Relaxed structures: P63/mmc Ta2GaC(0001) on I41/a CaZnF4(101)

8 cells of Ta2GaC(0001) on 2 of CaZnF4(101), with [1-100] along [010]; the film is strained by −2.2% and −2.3% in the plane and +2.1% along its normal. The learned potential PET-MAD placed the film on the substrate, for up to three pairs of terminations. DFT then relaxed up to 6 Å on each side of the interface, with the rest of the substrate held and the rest of the film rigid, and the same atoms of each slab alone.

The interface (16 C, 16 Ca, 64 F, 16 Ga, 32 Ta and 16 Zn atoms), relaxed in r2SCAN+rVV10:
160
Lattice="5.2394 0 0 0 12.1127 0 0 0 44.8" pbc="T T F"
F 0.774 0.296 6.538
F 3.394 6.352 6.538
Zn 5.035 1.697 7.335
Zn 2.415 7.754 7.335
F 3.686 3.233 7.386
F 1.067 9.29 7.386
F 0.918 3.272 7.604
F 3.538 9.328 7.604
Ca 4.73 5.13 7.937
Ca 2.11 11.187 7.937
F 3.447 0.829 8.065
F 0.827 6.885 8.065
F 0.854 0.863 9.096
F 3.474 6.92 9.096
Ca 2.382 2.659 9.188
Ca 5.002 8.715 9.188
F 1.125 4.817 9.76
F 3.744 10.873 9.76
F 3.79 4.351 9.985
F 1.17 10.407 9.985
Zn 4.965 0.068 10.519
Zn 2.345 6.124 10.519
F 3.779 1.614 10.726
F 1.159 7.67 10.726
F 1.252 2.659 11.185
F 3.871 8.715 11.185
Zn 5.146 4.036 11.432
Zn 2.527 10.092 11.432
F 0.955 0.074 12.011
F 3.575 6.13 12.011
F 0.955 5.469 12.328
F 3.575 11.525 12.328
Ca 2.62 1.524 12.725
Ca 0 7.58 12.725
F 3.891 3.498 12.837
F 1.271 9.555 12.837
F 1.348 3.144 13.794
F 3.968 9.2 13.794
Ca 2.62 5.118 13.906
Ca 0 11.175 13.906
F 4.285 1.173 14.303
F 1.665 7.23 14.303
F 1.665 0.512 14.62
F 4.285 6.569 14.62
Zn 0 2.657 15.087
Zn 2.62 8.713 15.087
F 3.891 3.97 15.516
F 1.271 10.026 15.516
F 1.348 4.938 15.839
F 3.968 10.995 15.839
Zn 2.62 0.195 16.268
Zn 0 6.252 16.268
F 0.955 2.34 16.735
F 3.575 8.396 16.735
F 3.575 1.679 17.052
F 0.955 7.735 17.052
Ca 2.62 3.79 17.449
Ca 0 9.846 17.449
F 3.891 5.764 17.561
F 1.271 11.821 17.561
F 1.348 5.41 18.518
F 3.968 11.467 18.518
Ca 0 1.328 18.63
Ca 2.62 7.385 18.63
F 4.285 3.44 19.027
F 1.665 9.496 19.027
F 1.665 2.779 19.344
F 4.285 8.835 19.344
Zn 5.15 4.999 19.685
Zn 2.619 10.991 19.836
F 3.807 6.254 20.235
F 1.312 0.254 20.362
F 1.19 7.141 20.407
F 3.954 1.027 20.49
Zn 2.469 2.188 21.012
Zn 5.07 8.339 21.062
F 0.733 4.6 21.384
F 3.245 3.905 21.591
F 3.221 10.817 21.703
F 0.623 9.984 21.773
Ca 2.4 5.984 22.04
F 3.472 8.05 22.091
Ca 5.044 12.036 22.358
F 1.091 1.887 22.478
F 3.623 1.739 22.832
F 0.928 7.546 22.918
Ca 4.936 3.65 23.082
Ca 2.22 9.407 23.34
F 4.154 5.732 23.354
F 1.299 4.727 24.299
Zn 2.526 1.642 24.422
F 1.197 11.075 24.373
Zn 5.22 6.906 24.518
F 4.113 9.605 24.466
F 4.112 0.028 24.555
F 5.032 2.489 25.018
Ta 1.282 4.854 26.503
Ta 3.831 9.257 26.465
Ta 1.287 10.848 26.495
Ta 3.817 0.243 26.567
Ta 1.248 1.813 26.635
Ta 3.862 3.328 26.652
Ta 3.847 6.311 26.686
Ta 1.252 7.827 26.673
C 4.737 10.844 27.712
C 2.102 0.255 27.816
C 4.696 1.753 27.809
C 2.108 3.308 27.849
C 2.123 9.378 27.829
C 4.756 4.801 27.866
C 2.089 6.303 27.894
C 4.722 7.837 27.865
Ta 0.362 0.25 29.074
Ta 2.983 1.763 29.126
Ta 0.362 3.283 29.11
Ta 2.967 4.799 29.134
Ta 0.351 6.311 29.138
Ta 2.979 7.857 29.137
Ta 0.349 9.37 29.079
Ta 2.996 10.854 29.066
Ga 3.849 0.259 31.304
Ga 1.229 1.773 31.304
Ga 3.849 3.287 31.304
Ga 1.229 4.801 31.304
Ga 3.849 6.315 31.304
Ga 1.229 7.829 31.304
Ga 3.849 9.343 31.304
Ga 1.229 10.857 31.304
Ta 0.359 0.261 33.487
Ta 2.979 1.775 33.487
Ta 0.359 3.289 33.487
Ta 2.979 4.803 33.487
Ta 0.359 6.317 33.487
Ta 2.979 7.831 33.487
Ta 0.359 9.345 33.487
Ta 2.979 10.859 33.487
C 2.104 0.26 34.777
C 4.724 1.774 34.777
C 2.104 3.288 34.777
C 4.724 4.802 34.777
C 2.104 6.316 34.777
C 4.724 7.83 34.777
C 2.104 9.344 34.777
C 4.724 10.858 34.777
Ta 3.851 0.262 36.05
Ta 1.231 1.776 36.05
Ta 3.851 3.29 36.05
Ta 1.231 4.804 36.05
Ta 3.851 6.318 36.05
Ta 1.231 7.832 36.05
Ta 3.851 9.346 36.05
Ta 1.231 10.86 36.05
Ga 0.351 0.259 38.225
Ga 2.971 1.773 38.225
Ga 0.351 3.287 38.225
Ga 2.971 4.801 38.225
Ga 0.351 6.316 38.225
Ga 2.971 7.83 38.225
Ga 0.351 9.344 38.225
Ga 2.971 10.858 38.225

The strained slab of P63/mmc Ta2GaC(0001) alone (16 C, 16 Ga and 32 Ta atoms), relaxed in r2SCAN+rVV10:
64
Lattice="5.2394 0 0 0 12.1127 0 0 0 25.6" pbc="T T F"
Ta 3.831 0.24 7.02
Ta 1.211 1.754 7.02
Ta 3.831 3.268 7.02
Ta 1.211 4.782 7.02
Ta 3.831 6.297 7.02
Ta 1.211 7.811 7.02
Ta 3.831 9.325 7.02
Ta 1.211 10.839 7.02
C 2.083 0.24 8.238
C 4.703 1.754 8.238
C 2.083 3.268 8.238
C 4.703 4.782 8.238
C 2.083 6.296 8.238
C 4.703 7.811 8.238
C 2.083 9.325 8.238
C 4.703 10.839 8.238
Ta 0.338 0.24 9.516
Ta 2.957 1.754 9.516
Ta 0.338 3.268 9.516
Ta 2.957 4.782 9.516
Ta 0.338 6.296 9.516
Ta 2.957 7.811 9.516
Ta 0.338 9.325 9.516
Ta 2.957 10.839 9.516
Ga 3.829 0.239 11.716
Ga 1.21 1.754 11.716
Ga 3.829 3.268 11.716
Ga 1.21 4.782 11.716
Ga 3.829 6.296 11.716
Ga 1.21 7.81 11.716
Ga 3.829 9.324 11.716
Ga 1.21 10.838 11.716
Ta 0.34 0.241 13.898
Ta 2.96 1.755 13.898
Ta 0.34 3.269 13.898
Ta 2.96 4.783 13.898
Ta 0.34 6.298 13.898
Ta 2.96 7.812 13.898
Ta 0.34 9.326 13.898
Ta 2.96 10.84 13.898
C 2.085 0.24 15.189
C 4.704 1.754 15.189
C 2.085 3.268 15.189
C 4.704 4.782 15.189
C 2.085 6.296 15.189
C 4.704 7.811 15.189
C 2.085 9.325 15.189
C 4.704 10.839 15.189
Ta 3.831 0.242 16.461
Ta 1.212 1.756 16.461
Ta 3.831 3.27 16.461
Ta 1.212 4.784 16.461
Ta 3.831 6.298 16.461
Ta 1.212 7.812 16.461
Ta 3.831 9.327 16.461
Ta 1.212 10.841 16.461
Ga 0.332 0.24 18.636
Ga 2.952 1.754 18.636
Ga 0.332 3.268 18.636
Ga 2.952 4.782 18.636
Ga 0.332 6.296 18.636
Ga 2.952 7.81 18.636
Ga 0.332 9.324 18.636
Ga 2.952 10.838 18.636

The interface (16 C, 16 Ca, 64 F, 16 Ga, 32 Ta and 16 Zn atoms), relaxed in r2SCAN+rVV10:
160
Lattice="5.2394 0 0 0 12.1127 0 0 0 46.08" pbc="T T F"
F 3.365 4.997 6.991
F 0.745 11.053 6.991
Ca 2.183 0.522 7.537
Ca 4.803 6.578 7.537
F 1.181 2.566 7.726
F 3.8 8.622 7.726
F 3.745 2.09 7.921
F 1.126 8.147 7.921
Zn 2.462 3.927 8.319
Zn 5.082 9.983 8.319
F 0.973 5.258 8.628
F 3.593 11.315 8.628
F 1.077 0.466 9.382
Zn 5.051 2.015 9.375
F 3.697 6.523 9.382
Zn 2.431 8.072 9.375
F 3.569 3.847 9.932
F 0.949 9.904 9.932
F 0.923 3.213 10.418
F 3.543 9.269 10.418
F 3.832 1.248 10.725
F 1.213 7.304 10.725
Ca 5.212 5.331 10.795
Ca 2.592 11.387 10.795
Ca 2.617 2.838 11.942
Ca 5.237 8.895 11.942
F 1.453 0.855 11.974
F 4.073 6.911 11.974
F 1.665 4.963 12.335
F 4.285 11.02 12.335
F 4.285 4.302 12.653
F 1.665 10.358 12.653
Zn 0 0.39 13.119
Zn 2.62 6.447 13.119
F 3.891 1.704 13.548
F 1.271 7.76 13.548
F 1.348 2.672 13.871
F 3.968 8.729 13.871
Zn 0 3.985 14.3
Zn 2.62 10.042 14.3
F 0.955 0.074 14.767
F 3.575 6.13 14.767
F 0.955 5.469 15.084
F 3.575 11.525 15.084
Ca 2.62 1.524 15.481
Ca 0 7.58 15.481
F 3.891 3.498 15.593
F 1.271 9.555 15.593
F 1.348 3.144 16.55
F 3.968 9.2 16.55
Ca 2.62 5.118 16.662
Ca 0 11.175 16.662
F 4.285 1.173 17.059
F 1.665 7.23 17.059
F 1.665 0.512 17.377
F 4.285 6.569 17.377
Zn 0 2.657 17.843
Zn 2.62 8.713 17.843
F 3.891 3.97 18.272
F 1.271 10.026 18.272
F 1.348 4.938 18.595
F 3.968 10.995 18.595
Zn 2.62 0.195 19.024
Zn 0 6.252 19.024
F 0.955 2.34 19.491
F 3.575 8.396 19.491
F 3.575 1.679 19.808
F 0.955 7.735 19.808
Ca 2.637 3.796 20.238
Ca 0.021 9.818 20.214
F 3.873 5.765 20.287
F 1.275 11.838 20.307
F 3.949 11.441 21.108
Ca 5.181 1.298 21.33
F 1.407 5.412 21.353
Ca 2.644 7.414 21.398
F 1.719 9.574 21.808
F 4.235 3.406 21.952
F 1.572 2.709 22.145
F 4.457 8.6 22.06
Zn 2.618 11.171 22.479
Zn 0.221 4.713 22.702
F 1.02 0.035 22.922
F 4.05 5.988 23.037
F 3.566 1.009 23.075
F 1.411 7.486 23.432
Zn 0.054 8.916 23.815
F 3.922 10.511 23.757
Zn 2.496 2.533 23.897
F 1.621 4.39 24.065
Ca 4.933 0.134 24.709
Ca 2.742 6.344 24.767
F 1.022 10.114 25.102
F 1.463 1.441 25.238
F 3.99 2.467 25.197
F 4.013 8.248 25.17
Ta 1.345 10.084 27.32
Ta 1.336 1.004 27.431
Ta 4.013 2.518 27.386
Ta 3.94 8.528 27.376
Ta 1.345 4.107 27.537
Ta 3.959 5.536 27.599
Ta 1.335 7.034 27.586
Ta 3.949 11.611 27.6
C 4.855 1.03 28.721
C 2.24 2.526 28.657
C 4.842 4.004 28.749
C 2.221 8.601 28.686
C 4.854 10.059 28.661
C 2.172 11.601 28.698
C 2.213 5.544 28.807
C 4.814 7.091 28.756
Ta 3.092 1.017 29.976
Ta 0.482 2.507 29.973
Ta 3.093 4.013 30.004
Ta 0.466 5.547 30.049
Ta 3.084 7.093 30.02
Ta 0.467 8.608 29.962
Ta 3.084 10.087 29.966
Ta 0.483 11.595 29.982
Ga 1.346 1.008 32.191
Ga 3.965 2.522 32.191
Ga 1.346 4.036 32.191
Ga 3.965 5.55 32.191
Ga 1.346 7.064 32.191
Ga 3.965 8.578 32.191
Ga 1.346 10.092 32.191
Ga 3.965 11.607 32.191
Ta 3.096 1.01 34.374
Ta 0.476 2.524 34.374
Ta 3.096 4.038 34.374
Ta 0.476 5.552 34.374
Ta 3.096 7.066 34.374
Ta 0.476 8.58 34.374
Ta 3.096 10.094 34.374
Ta 0.476 11.608 34.374
C 4.84 1.008 35.664
C 2.221 2.523 35.664
C 4.84 4.037 35.664
C 2.221 5.551 35.664
C 4.84 7.065 35.664
C 2.221 8.579 35.664
C 4.84 10.093 35.664
C 2.221 11.607 35.664
Ta 1.348 1.01 36.936
Ta 3.967 2.525 36.936
Ta 1.348 4.039 36.936
Ta 3.967 5.553 36.936
Ta 1.348 7.067 36.936
Ta 3.967 8.581 36.936
Ta 1.348 10.095 36.936
Ta 3.967 11.609 36.936
Ga 3.088 1.008 39.112
Ga 0.468 2.522 39.112
Ga 3.088 4.036 39.112
Ga 0.468 5.551 39.112
Ga 3.088 7.065 39.112
Ga 0.468 8.579 39.112
Ga 3.088 10.093 39.112
Ga 0.468 11.607 39.112

The interface (16 C, 16 Ca, 64 F, 16 Ga, 32 Ta and 16 Zn atoms), relaxed in r2SCAN+rVV10:
160
Lattice="5.2394 0 0 0 12.1127 0 0 0 46.08" pbc="T T F"
F 0.774 0.296 7.053
F 3.394 6.352 7.053
Zn 5.035 1.697 7.85
F 3.686 3.233 7.901
Zn 2.415 7.754 7.85
F 1.067 9.29 7.901
F 0.918 3.272 8.118
F 3.538 9.328 8.118
Ca 4.73 5.13 8.451
Ca 2.11 11.187 8.451
F 3.447 0.829 8.58
F 0.827 6.885 8.58
F 0.854 0.863 9.611
F 3.474 6.92 9.611
Ca 2.382 2.659 9.702
Ca 5.002 8.715 9.702
F 1.125 4.817 10.274
F 3.744 10.873 10.274
F 3.79 4.351 10.5
F 1.17 10.407 10.5
Zn 4.965 0.068 11.034
Zn 2.345 6.124 11.034
F 3.779 1.614 11.24
F 1.159 7.67 11.24
F 1.252 2.659 11.699
F 3.871 8.715 11.699
Zn 5.146 4.036 11.946
Zn 2.527 10.092 11.946
F 0.955 0.074 12.525
F 3.575 6.13 12.525
F 0.955 5.469 12.843
F 3.575 11.525 12.843
Ca 2.62 1.524 13.24
Ca 0 7.58 13.24
F 3.891 3.498 13.351
F 1.271 9.555 13.351
F 1.348 3.144 14.309
F 3.968 9.2 14.309
Ca 2.62 5.118 14.421
Ca 0 11.175 14.421
F 4.285 1.173 14.818
F 1.665 7.23 14.818
F 1.665 0.512 15.135
F 4.285 6.569 15.135
Zn 0 2.657 15.602
Zn 2.62 8.713 15.602
F 3.891 3.97 16.031
F 1.271 10.026 16.031
F 1.348 4.938 16.354
F 3.968 10.995 16.354
Zn 2.62 0.195 16.783
Zn 0 6.252 16.783
F 0.955 2.34 17.249
F 3.575 8.396 17.249
F 3.575 1.679 17.567
F 0.955 7.735 17.567
Ca 2.62 3.79 17.964
Ca 0 9.846 17.964
F 3.891 5.764 18.075
F 1.271 11.821 18.075
F 1.348 5.41 19.033
F 3.968 11.467 19.033
Ca 0 1.328 19.145
Ca 2.62 7.385 19.145
F 4.285 3.44 19.542
F 1.665 9.496 19.542
F 1.665 2.779 19.859
F 4.285 8.835 19.859
Zn 5.231 4.922 20.302
Zn 2.665 10.921 20.37
F 1.326 0.171 20.746
F 3.943 6.28 20.75
F 4.015 1.198 21.098
F 1.355 7.196 21.06
Zn 2.601 2.466 21.488
Zn 5.218 8.436 21.542
F 1.036 4.55 21.858
F 3.498 10.786 22.13
F 3.626 3.922 22.195
F 0.893 9.977 22.304
Ca 0.05 0.039 22.629
Ca 2.667 6.071 22.662
F 3.748 8.142 22.733
F 1.308 1.979 22.836
Ca 0.008 3.602 23.726
F 1.258 7.681 23.74
F 4 1.471 23.888
Ca 2.511 9.586 23.949
F 4.414 5.689 24.055
F 1.62 11.752 24.183
F 1.714 4.982 24.359
Zn 0.592 6.486 25.149
Zn 2.692 0.887 25.272
F 3.657 10.965 25.544
F 3.361 8.167 25.643
F 0.535 3.044 25.812
Ga 3.294 1.913 27.426
Ga 0.953 0.365 27.474
Ga 3.327 4.89 27.529
Ga 0.781 6.5 27.457
Ga 3.37 7.947 27.487
Ga 0.852 9.527 27.466
Ga 3.67 10.96 27.466
Ga 0.842 3.415 27.587
Ta 4.319 0.408 29.622
Ta 4.288 6.454 29.634
Ta 4.327 9.486 29.631
Ta 1.684 1.905 29.695
Ta 4.277 3.414 29.663
Ta 1.65 4.953 29.685
Ta 1.677 7.98 29.657
Ta 1.729 11.003 29.684
C 2.577 0.403 30.932
C 5.168 1.909 30.928
C 2.539 3.434 30.937
C 5.149 4.94 30.925
C 2.542 6.455 30.918
C 5.172 7.972 30.912
C 2.569 9.48 30.918
C 5.19 10.997 30.905
Ta 0.805 0.394 32.19
Ta 3.424 1.911 32.196
Ta 0.795 3.428 32.197
Ta 3.416 4.947 32.189
Ta 0.794 6.459 32.189
Ta 3.424 7.971 32.179
Ta 0.808 9.48 32.191
Ta 3.44 10.993 32.192
Ga 4.298 0.401 34.374
Ga 1.678 1.915 34.374
Ga 4.298 3.429 34.374
Ga 1.678 4.944 34.374
Ga 4.298 6.458 34.374
Ga 1.678 7.972 34.374
Ga 4.298 9.486 34.374
Ga 1.678 11 34.374
Ta 0.804 0.405 36.54
Ta 3.424 1.919 36.54
Ta 0.804 3.433 36.54
Ta 3.424 4.947 36.54
Ta 0.804 6.461 36.54
Ta 3.424 7.976 36.54
Ta 0.804 9.49 36.54
Ta 3.424 11.004 36.54
C 2.553 0.405 37.834
C 5.172 1.919 37.834
C 2.553 3.433 37.834
C 5.172 4.947 37.834
C 2.553 6.461 37.834
C 5.172 7.975 37.834
C 2.553 9.489 37.834
C 5.172 11.003 37.834
Ta 4.298 0.405 39.126
Ta 1.678 1.919 39.126
Ta 4.298 3.433 39.126
Ta 1.678 4.947 39.126
Ta 4.298 6.462 39.126
Ta 1.678 7.976 39.126
Ta 4.298 9.49 39.126
Ta 1.678 11.004 39.126

The strained slab of P63/mmc Ta2GaC(0001) alone (16 C, 16 Ga and 32 Ta atoms), relaxed in r2SCAN+rVV10:
64
Lattice="5.2394 0 0 0 12.1127 0 0 0 25.6" pbc="T T F"
Ga 1.162 0.254 6.941
Ga 3.781 1.768 6.941
Ga 1.162 3.282 6.941
Ga 3.781 4.796 6.941
Ga 1.162 6.31 6.941
Ga 3.781 7.824 6.941
Ga 1.162 9.338 6.941
Ga 3.781 10.852 6.941
Ta 4.673 0.254 9.175
Ta 2.054 1.768 9.175
Ta 4.673 3.282 9.175
Ta 2.054 4.796 9.175
Ta 4.673 6.31 9.175
Ta 2.054 7.825 9.175
Ta 4.673 9.339 9.175
Ta 2.054 10.853 9.175
C 2.92 0.254 10.434
C 0.3 1.768 10.434
C 2.92 3.282 10.434
C 0.3 4.796 10.434
C 2.92 6.31 10.434
C 0.3 7.824 10.434
C 2.92 9.338 10.434
C 0.3 10.852 10.434
Ta 1.17 0.254 11.701
Ta 3.79 1.768 11.701
Ta 1.17 3.282 11.701
Ta 3.79 4.796 11.701
Ta 1.17 6.31 11.701
Ta 3.79 7.825 11.701
Ta 1.17 9.338 11.701
Ta 3.79 10.853 11.701
Ga 4.66 0.253 13.886
Ga 2.041 1.767 13.886
Ga 4.66 3.281 13.886
Ga 2.041 4.795 13.886
Ga 4.66 6.309 13.886
Ga 2.041 7.823 13.886
Ga 4.66 9.337 13.886
Ga 2.041 10.851 13.886
Ta 1.167 0.257 16.052
Ta 3.786 1.771 16.052
Ta 1.167 3.285 16.052
Ta 3.786 4.799 16.052
Ta 1.167 6.313 16.052
Ta 3.786 7.827 16.052
Ta 1.167 9.341 16.052
Ta 3.786 10.855 16.052
C 2.915 0.256 17.345
C 0.295 1.77 17.345
C 2.915 3.284 17.345
C 0.295 4.798 17.345
C 2.915 6.312 17.345
C 0.295 7.827 17.345
C 2.915 9.341 17.345
C 0.295 10.855 17.345
Ta 4.66 0.257 18.638
Ta 2.04 1.771 18.638
Ta 4.66 3.285 18.638
Ta 2.04 4.799 18.638
Ta 4.66 6.313 18.638
Ta 2.04 7.827 18.638
Ta 4.66 9.341 18.638
Ta 2.04 10.855 18.638
